Relaxed point defects in MgPd2As (Pnma)

Each is one defect in a periodic cell, named by the atoms that it adds and removes. Nearby atoms may have rearranged, and its site needn't be the most stable one. Unless it was free, the lattice is the bulk crystal's, which may come from another functional.

One interstitial H atom (As8HMg8Pd16), relaxed in r2SCAN with the lattice free:
33
Lattice="-0.0035 0.0139 11.3663 -6.5856 -0.0054 -17.0481 0.0138 -7.1325 5.6741" pbc="T T T"
H -6.559 -3.53 -11.355
Pd -4.595 -0.327 -10.933
Mg -6.427 -5.498 -10.398
As -5.718 -1.735 -9.205
Pd -5.239 -3.883 -8.101
Pd -4.51 -3.194 -5.311
Pd -4.588 -0.325 -5.275
As -2.43 -1.734 -4.907
Mg -6.439 -5.288 -4.815
Mg -3.143 -5.336 -3.745
As -5.713 -1.752 -3.596
Pd -5.158 -3.893 -2.525
Pd -5.243 -6.732 -2.419
Mg -3.389 -1.719 -1.917
As -4.101 -5.321 -0.755
Pd -2.021 -3.861 -0.351
Pd -4.833 -3.205 0.339
As -2.469 -1.734 0.771
Mg -3.164 -5.283 1.94
Pd -1.293 -3.173 2.439
Pd -1.337 -0.297 2.466
Pd -5.198 -6.745 3.238
As -0.813 -5.32 3.543
Mg -3.371 -1.759 3.765
Mg -0.104 -1.557 4.736
As -4.066 -5.307 4.933
Pd -1.937 -6.728 5.271
Pd -1.702 -3.836 5.366
Pd -1.293 -0.31 8.123
Pd -1.378 -3.149 8.23
As -0.822 -5.289 9.301
Mg -0.096 -1.753 10.519
Pd -1.948 -6.716 10.979
